Relaxed surfaces of Th3Ni3Ge4 (I-43d)

Miller indices refer to the conventional cell with roughly a = 9.2 Å. A slab's termination, or an adsorbate's site, needn't be the most stable one. Unless it was free, the lattice is the bulk crystal's, which may come from another functional.

A (110) slab (16 Ge, 12 Ni and 12 Th atoms), relaxed in r2SCAN:
40
Lattice="8.0131 0 0 -2.671 7.5548 0 0 0 28.7054" pbc="T T F"
Ge 4.702 3.372 8.408
Ge 0.801 1.47 8.817
Ni -0.87 3.174 8.808
Th 1.793 4.294 8.855
Ni 3.106 1.74 9.328
Th -1.906 5.896 9.491
Ge 0.989 6.997 9.966
Th 5.996 1.388 10.411
Ni 3.395 6.059 10.462
Ge 3.993 3.76 10.953
Ge -0.062 3.736 11.133
Ni -0.614 6.094 11.822
Th 2.115 1.415 11.921
Ge 5.054 6.974 12.108
Ni -0.59 1.875 12.737
Th 2.059 5.612 12.703
Ge 4.987 1.289 13.395
Th 6.05 4.219 13.532
Ni 3.394 3.232 13.629
Ge -0.33 6.747 14.324
Ge 1.005 2.97 14.382
Ni 2.058 7.01 15.076
Th 7.385 0.442 15.173
Ge 3.651 5.066 15.311
Th 3.395 1.834 16.003
Ni -1.926 5.653 15.968
Ge 6.389 3.197 16.598
Th 0.779 5.192 16.784
Ni 0.722 2.316 16.883
Ge -1.397 7.514 17.572
Ge 2.658 7.538 17.752
Ni 4.73 2.282 18.243
Th 4.66 5.165 18.295
Ge 2.324 3.22 18.74
Th -0.571 2.119 19.215
Ni 1.771 5.518 19.377
Th 3.128 0.517 19.85
Ge -0.535 5.248 19.888
Ni -2.205 6.951 19.897
Ge 3.367 7.149 20.298

A (110) slab (16 Ge, 12 Ni and 12 Th atoms), relaxed in r2SCAN with the first 15 atoms held:
40
Lattice="8.0131 0 0 -2.671 7.5548 0 0 0 27.8875" pbc="T T F"
Th 2.003 1.417 11.899
Ni -0.668 6.138 11.899
Ge 4.947 6.996 12.049
Ni -0.668 1.889 12.717
Th 2.003 5.666 12.717
Ge 4.947 1.33 13.385
Ni 3.339 3.305 13.535
Th 6.01 4.25 13.535
Ge 0.941 3.006 14.353
Ge -0.395 6.783 14.353
Th 7.345 0.472 15.171
Ni 2.003 7.083 15.171
Ge 3.612 5.108 15.32
Th 3.339 1.889 15.988
Ni -2.003 5.666 15.988
Ge 1.965 7.273 8.132
Ge 4.693 3.316 8.324
Th 1.81 4.269 8.712
Ge 0.84 1.436 8.766
Ni -0.835 3.152 8.799
Ni 3.231 1.576 9.118
Th -2.046 5.855 9.453
Ni 3.294 6.169 10.19
Ge 0.831 6.966 10.237
Th 5.985 1.459 10.404
Ge 3.907 3.831 10.91
Ge -0.081 3.81 11.097
Ge 6.292 3.266 16.632
Ni 0.623 2.368 16.842
Th 0.704 5.225 16.779
Ge 1.236 0.034 17.508
Ge 2.619 7.504 17.791
Ni 4.691 2.294 18.292
Th 4.657 5.24 18.382
Ge 2.308 3.216 18.702
Th -0.631 2.042 19.179
Ni 1.653 5.487 19.198
Th 3.104 0.472 19.805
Ni -1.858 7.06 19.809
Ge -0.577 5.092 19.971

A (211) slab (24 Ge, 18 Ni and 18 Th atoms), relaxed in r2SCAN with the first 20 atoms held:
60
Lattice="8.0131 0 0 0 13.0854 0 0 0 26.0942" pbc="T T F"
Ge 2.276 7.51 11.587
Ge 6.283 12.118 11.587
Th 7.345 8.996 11.674
Th 3.339 10.632 11.674
Th 4.674 1.636 12.146
Th 0.668 4.907 12.146
Ni 4.674 8.178 12.146
Ni 0.668 11.45 12.146
Ni 2.003 2.454 12.618
Ni 6.01 4.089 12.618
Ge 2.276 0 13.263
Ge 6.283 6.543 13.263
Ge 7.618 2.304 13.476
Ge 3.612 4.239 13.476
Ni 0.668 7.361 13.562
Ni 4.674 12.268 13.562
Ge 1.185 9.814 14.035
Ge 5.191 9.814 14.035
Th 3.339 7.361 14.507
Th 7.345 12.268 14.507
Ge 7.439 1.31 7.93
Ge 3.433 5.233 7.93
Th 4.54 2.461 8.018
Th 0.533 4.082 8.018
Ni 1.825 1.493 8.568
Ni 5.832 5.05 8.568
Th 2.172 8.124 8.622
Th 6.179 11.505 8.622
Ge 7.527 6.662 9.119
Ni 7.436 9.008 9.054
Ni 3.429 10.62 9.054
Ge 3.52 12.966 9.119
Ge 5.028 8.875 9.665
Ge 1.022 10.753 9.665
Ni 5.834 0.747 9.775
Ni 1.828 5.796 9.775
Ge 6.569 3.243 10.166
Ge 2.562 3.299 10.166
Th 0.633 0.866 10.787
Th 4.639 5.677 10.787
Ge 4.923 1.037 15.245
Ge 0.917 5.506 15.245
Th 1.977 2.453 15.376
Th 5.983 4.089 15.376
Th 7.188 8.086 15.832
Th 3.181 11.542 15.832
Ni 7.266 1.62 15.923
Ni 3.26 4.923 15.923
Ni 4.294 8.769 16.705
Ni 0.287 10.859 16.705
Ge 1.903 9.029 16.927
Ge 5.91 10.599 16.927
Ge 0.952 0.12 17.176
Ni 3.42 1.126 17.176
Ni 7.427 5.417 17.176
Ge 4.959 6.423 17.176
Ge 7.6 3.127 17.938
Ge 3.594 3.416 17.938
Th 6.009 0.581 17.971
Th 2.003 5.962 17.971

A (100) slab (24 Ge, 18 Ni and 18 Th atoms), relaxed in r2SCAN with the first 22 atoms held:
60
Lattice="9.2527 0 0 0 9.2527 0 0 0 29.4991" pbc="T T F"
Ge 5.31 5.31 12.436
Ge 3.942 8.569 12.436
Th 4.626 2.313 12.909
Ni 0 6.94 12.909
Ge 7.624 1.629 13.382
Ge 1.629 2.997 13.382
Th 1.157 0 14.066
Ni 5.783 0 14.066
Ni 3.47 4.626 14.066
Th 8.096 4.626 14.066
Ge 1.629 6.256 14.75
Ge 7.624 7.624 14.75
Ni 0 2.313 15.222
Th 4.626 6.94 15.222
Ge 3.942 0.684 15.695
Ge 5.31 3.942 15.695
Th 6.94 1.157 16.379
Th 2.313 3.47 16.379
Ni 6.94 5.783 16.379
Ni 2.313 8.096 16.379
Ge 0.684 0.684 17.063
Ge 8.569 3.942 17.063
Th 8.912 6.87 8.44
Ge 8.241 3.966 8.616
Ge 6.117 7.782 8.757
Ge 2.544 6.581 8.995
Ge 6.797 1.783 9.185
Th 5.452 4.875 9.329
Th 3.617 0.023 9.384
Ni 1.132 4.631 9.431
Ni 8.093 9.135 9.594
Ge 2.703 3.029 10.047
Ni 4.838 2.414 10.096
Ni 4.496 6.996 10.635
Th 9.236 2.262 10.939
Ge 0.78 8.48 10.915
Ge 8.408 5.323 10.98
Ni 6.774 3.483 11.418
Ni 2.393 1.058 11.604
Th 2.244 5.718 11.848
Th 6.958 8.093 11.769
Th 9.221 6.943 17.53
Ni 4.6 2.289 17.634
Ge 2.942 6.259 17.934
Ge 6.203 7.675 17.923
Th 5.913 4.542 18.58
Th 3.452 0.031 18.715
Ni 1.157 4.664 18.763
Ni 8.074 9.144 18.823
Ge 6.177 1.505 19.619
Th 0.017 2.285 19.615
Ge 3.078 3.149 19.581
Ni 4.65 6.726 19.601
Ge 8.533 5.192 20.402
Ge 0.613 8.596 20.444
Ni 2.162 1.178 20.727
Ni 6.776 3.61 20.803
Th 6.941 7.689 20.809
Th 2.135 6.022 20.862
Ge 4.734 4.762 21.352

A (321) slab (40 Ge, 30 Ni and 30 Th atoms), relaxed in r2SCAN with the first 31 atoms held:
100
Lattice="8.0131 0 0 -2.671 19.9882 0 0 0 27.5358" pbc="T T F"
Ge 2.276 0.583 11.715
Ge 0.941 10.578 11.715
Ge 6.283 2.483 12.081
Ni 3.339 9.816 12.138
Th -0.668 17.311 12.138
Ge 0.941 4.786 12.307
Ni 3.339 5.532 12.756
Th -0.668 13.028 12.756
Ge 4.947 18.902 13.318
Ni 4.674 13.742 13.374
Th 3.339 16.24 13.374
Ge 4.947 11.211 13.544
Th 4.674 0.357 13.683
Th 6.01 5.354 13.683
Ge -0.151 7.853 13.683
Ge 3.856 7.853 13.683
Ni -0.668 10.351 13.683
Ni 0.668 15.348 13.683
Th 0.668 1.963 13.992
Ni -0.668 19.453 13.992
Ge 3.612 3.439 14.188
Ge 2.276 13.433 14.188
Ni 6.01 2.677 14.61
Th 2.003 10.173 14.61
Ge -1.73 15.333 14.554
Ge 0.941 17.636 14.78
Th 2.003 5.889 15.229
Ni 3.339 18.382 15.229
Ni -0.668 6.603 15.847
Th 6.01 9.102 15.847
Ge -0.395 11.763 15.79
Ni -1.984 19.829 8.106
Th 4.856 7.242 8.169
Ge 0.367 2.137 8.441
Ge 2.596 5.373 8.576
Ni 2.042 7.676 8.638
Th 0.854 10.533 8.698
Ge 2.053 13.632 8.672
Ni 6.047 9.616 8.923
Th -0.882 14.746 8.948
Ni 4.772 4.54 8.956
Ge -1.768 17.609 8.978
Th 0.355 19.856 8.999
Ge -0.327 7.801 9.094
Th 3.34 16.265 9.129
Ge 5.737 2.352 9.173
Ni 4.502 13.611 9.207
Ge 6.216 11.93 9.396
Th -0.323 4.773 9.52
Ge 3.619 9.648 9.5
Ni 0.619 17.106 9.773
Ni 0.475 12.608 10.242
Th 7.481 0.075 10.525
Ni 4.695 0.865 10.822
Ge 4.983 6.096 10.889
Th 3.328 3.417 10.966
Ge 2.273 18.394 11
Ni 0.637 2.562 11.09
Ge 1.263 14.985 11.07
Ni 4.636 17.373 11.155
Th 2.031 7.536 11.253
Th 3.308 12.491 11.269
Ge 5.226 14.953 11.261
Ni -0.656 6.594 11.51
Th 6.033 9.102 11.497
Th 4.755 13.057 15.993
Ni 1.898 3.206 16.145
Ge -0.423 4.116 16.057
Th -1.961 18.134 16.108
Ge 6.574 0.639 16.223
Ni 3.362 8.184 16.185
Ge 2.478 0.761 16.27
Th 0.621 14.762 16.418
Ge 4.974 6.347 16.619
Ni 2.037 12.332 16.63
Ge 3.593 16.142 16.576
Ge 0.954 8.24 16.886
Th 4.588 3.069 16.99
Ni -2.058 15.483 17.142
Ge 3.595 10.41 17.445
Th 1.89 18.62 17.548
Ni 6.062 11.328 17.879
Th 0.503 2.121 18.293
Ge 2.196 4.722 18.323
Ge 2.947 13.817 18.408
Th 0.689 10.968 18.499
Ni 1.928 15.943 18.484
Ge -0.375 16.836 18.545
Ni -1.032 19.172 18.494
Ni 4.529 5.141 18.622
Th -0.613 6.135 18.608
Ni 5.681 1.218 18.731
Ge 4.62 19.4 18.817
Ge 3.249 0.951 18.921
Th 3.314 7.624 18.857
Ge 5.649 13.493 18.866
Ni 0.361 8.522 19.137
Ge 6.101 9.207 19.059
Th 4.741 16.26 19.33
Ge 6.14 3.54 19.467

A (110) slab with C added as an adsorbate (1 C, 16 Ge, 12 Ni and 12 Th atoms), relaxed in r2SCAN with the first 21 atoms held:
41
Lattice="8.0131 0 0 -2.671 7.5548 0 0 0 28.7054" pbc="T T F"
Ge 4.702 3.372 7.158
Ge 0.801 1.47 7.567
Ni -0.87 3.174 7.558
Th 1.793 4.294 7.605
Ni 3.106 1.74 8.078
Th -1.906 5.896 8.241
Ge 0.989 6.997 8.716
Th 5.996 1.388 9.161
Ni 3.395 6.059 9.212
Ge 3.993 3.76 9.703
Ge -0.062 3.736 9.883
Ni -0.614 6.094 10.572
Th 2.115 1.415 10.671
Ge 5.054 6.974 10.858
Ni -0.59 1.875 11.487
Th 2.059 5.612 11.453
Ge 4.987 1.289 12.145
Th 6.05 4.219 12.282
Ni 3.394 3.232 12.379
Ge 1.005 2.97 13.132
Ge -0.33 6.747 13.074
Ni 2.053 7.001 13.792
Th 7.385 0.427 13.959
Ge 3.657 5.031 14.123
Ni -1.914 5.674 14.707
Th 3.376 1.821 14.775
Ge 6.547 3.221 15.222
Th 0.791 5.18 15.502
Ni 0.797 2.291 15.654
Ge 2.688 7.278 16.447
Ge -1.35 7.489 16.383
Ni 5.354 1.964 16.716
Th 4.721 4.971 17.109
Ge 2.155 3.296 17.584
C 3.972 2.683 17.664
Th -0.491 2.061 18.05
Ni 1.82 5.587 18.129
Th 3.317 0.619 18.641
Ge -0.469 5.319 18.605
Ni -2.177 6.958 18.643
Ge 3.481 7.053 19.08

A (110) slab with C added as an adsorbate (1 C, 16 Ge, 12 Ni and 12 Th atoms), relaxed in r2SCAN with the first 21 atoms held:
41
Lattice="8.0131 0 0 -2.671 7.5548 0 0 0 28.7054" pbc="T T F"
Ge 4.702 3.372 7.158
Ge 0.801 1.47 7.567
Ni -0.87 3.174 7.558
Th 1.793 4.294 7.605
Ni 3.106 1.74 8.078
Th -1.906 5.896 8.241
Ge 0.989 6.997 8.716
Th 5.996 1.388 9.161
Ni 3.395 6.059 9.212
Ge 3.993 3.76 9.703
Ge -0.062 3.736 9.883
Ni -0.614 6.094 10.572
Th 2.115 1.415 10.671
Ge 5.054 6.974 10.858
Ni -0.59 1.875 11.487
Th 2.059 5.612 11.453
Ge 4.987 1.289 12.145
Th 6.05 4.219 12.282
Ni 3.394 3.232 12.379
Ge 1.005 2.97 13.132
Ge -0.33 6.747 13.074
Th 7.412 0.424 13.886
Ge 3.643 5.045 14.003
Ni 2.119 7.017 14.037
Ni -1.92 5.603 14.662
Th 3.369 1.856 14.762
Ge 6.416 3.153 15.536
Th 0.754 5.136 15.548
Ni 0.717 2.257 15.617
Ge -1.404 7.429 16.281
Ge 5.228 0.137 16.482
Th 4.448 5.225 16.892
Ni 4.769 2.331 17.328
Ge 2.359 3.123 17.554
C 6.205 3.682 17.616
Ni 1.612 5.431 18.149
Th -0.329 1.934 18.155
Th 3.049 0.385 18.627
Ge -0.787 5.111 18.585
Ni -2.348 6.9 18.626
Ge 3.236 7.098 19.032

A (110) slab with C added as an adsorbate (1 C, 16 Ge, 12 Ni and 12 Th atoms), relaxed in r2SCAN with the first 21 atoms held:
41
Lattice="8.0131 0 0 -2.671 7.5548 0 0 0 28.7054" pbc="T T F"
Ge 4.702 3.372 7.158
Ge 0.801 1.47 7.567
Ni -0.87 3.174 7.558
Th 1.793 4.294 7.605
Ni 3.106 1.74 8.078
Th -1.906 5.896 8.241
Ge 0.989 6.997 8.716
Th 5.996 1.388 9.161
Ni 3.395 6.059 9.212
Ge 3.993 3.76 9.703
Ge -0.062 3.736 9.883
Ni -0.614 6.094 10.572
Th 2.115 1.415 10.671
Ge 5.054 6.974 10.858
Ni -0.59 1.875 11.487
Th 2.059 5.612 11.453
Ge 4.987 1.289 12.145
Th 6.05 4.219 12.282
Ni 3.394 3.232 12.379
Ge 1.005 2.97 13.132
Ge -0.33 6.747 13.074
Ni 2.033 6.984 13.704
Th 7.388 0.453 13.943
Ge 3.656 5.083 14.092
Ni -1.942 5.645 14.721
Th 3.43 1.832 14.751
Ge 6.396 3.173 15.363
Ni 0.749 2.375 15.579
Th 0.776 5.209 15.571
Ge 1.298 0.029 16.341
Ge 2.655 7.449 16.686
Ni 4.781 2.394 17.13
Th 4.814 5.128 17.102
Ge 2.442 3.218 17.386
Th -0.428 2.184 18.035
Ni 1.894 5.498 18.181
C 5.416 1.166 18.438
Ge -0.42 5.216 18.666
Ni -2.026 6.971 18.656
Th 3.155 0.515 18.809
Ge 3.533 7.046 19.195

A (110) slab with C added as an adsorbate (1 C, 16 Ge, 12 Ni and 12 Th atoms), relaxed in r2SCAN with the first 21 atoms held:
41
Lattice="8.0131 0 0 -2.671 7.5548 0 0 0 28.7054" pbc="T T F"
Ge 4.702 3.372 7.158
Ge 0.801 1.47 7.567
Ni -0.87 3.174 7.558
Th 1.793 4.294 7.605
Ni 3.106 1.74 8.078
Th -1.906 5.896 8.241
Ge 0.989 6.997 8.716
Th 5.996 1.388 9.161
Ni 3.395 6.059 9.212
Ge 3.993 3.76 9.703
Ge -0.062 3.736 9.883
Ni -0.614 6.094 10.572
Th 2.115 1.415 10.671
Ge 5.054 6.974 10.858
Ni -0.59 1.875 11.487
Th 2.059 5.612 11.453
Ge 4.987 1.289 12.145
Th 6.05 4.219 12.282
Ni 3.394 3.232 12.379
Ge 1.005 2.97 13.132
Ge -0.33 6.747 13.074
Ni 2.037 7.042 13.839
Th 7.422 0.413 13.887
Ge 3.641 5.066 14.093
Th 3.368 1.833 14.715
Ni -1.927 5.623 14.734
Ge 6.365 3.236 15.371
Ni 0.688 2.298 15.585
Th 0.803 5.179 15.615
Ge 5.366 0.062 16.305
Ge -1.425 7.471 16.386
Ni 4.714 2.242 16.992
Th 4.537 5.136 17.085
Ge 2.331 2.896 17.448
C 2.329 6.307 17.766
Th -0.582 2.054 17.937
Ni 1.408 4.808 18.333
Th 3.249 0.216 18.658
Ni -2.261 6.843 18.661
Ge -0.782 5.027 18.922
Ge 3.458 7.134 19.273

A (110) slab with O added as an adsorbate (16 Ge, 12 Ni, 1 O and 12 Th atoms), relaxed in r2SCAN with the first 21 atoms held:
41
Lattice="8.0131 0 0 -2.671 7.5548 0 0 0 28.7054" pbc="T T F"
Ge 4.702 3.372 7.158
Ge 0.801 1.47 7.567
Ni -0.87 3.174 7.558
Th 1.793 4.294 7.605
Ni 3.106 1.74 8.078
Th -1.906 5.896 8.241
Ge 0.989 6.997 8.716
Th 5.996 1.388 9.161
Ni 3.395 6.059 9.212
Ge 3.993 3.76 9.703
Ge -0.062 3.736 9.883
Ni -0.614 6.094 10.572
Th 2.115 1.415 10.671
Ge 5.054 6.974 10.858
Ni -0.59 1.875 11.487
Th 2.059 5.612 11.453
Ge 4.987 1.289 12.145
Th 6.05 4.219 12.282
Ni 3.394 3.232 12.379
Ge 1.005 2.97 13.132
Ge -0.33 6.747 13.074
Th 7.403 0.468 13.91
Ni 2.083 7.017 13.944
Ge 3.675 5.1 14.028
Th 3.416 1.894 14.724
Ni -1.955 5.669 14.745
Ge 6.389 3.076 15.432
Th 0.734 5.089 15.434
Ni 0.756 2.236 15.756
Ge -1.485 7.509 16.379
Ge 2.329 7.497 16.432
Ni 4.856 2.196 17.141
Th 4.697 5.13 17.066
Ge 2.4 3.35 17.325
Ni 1.741 5.616 18.02
Th -0.39 2.405 18.269
Ge -0.586 5.54 18.461
Ni -2.346 7.153 18.649
Th 3.015 0.792 18.839
Ge 3.289 7.336 18.809
O 1.022 1.318 19.569
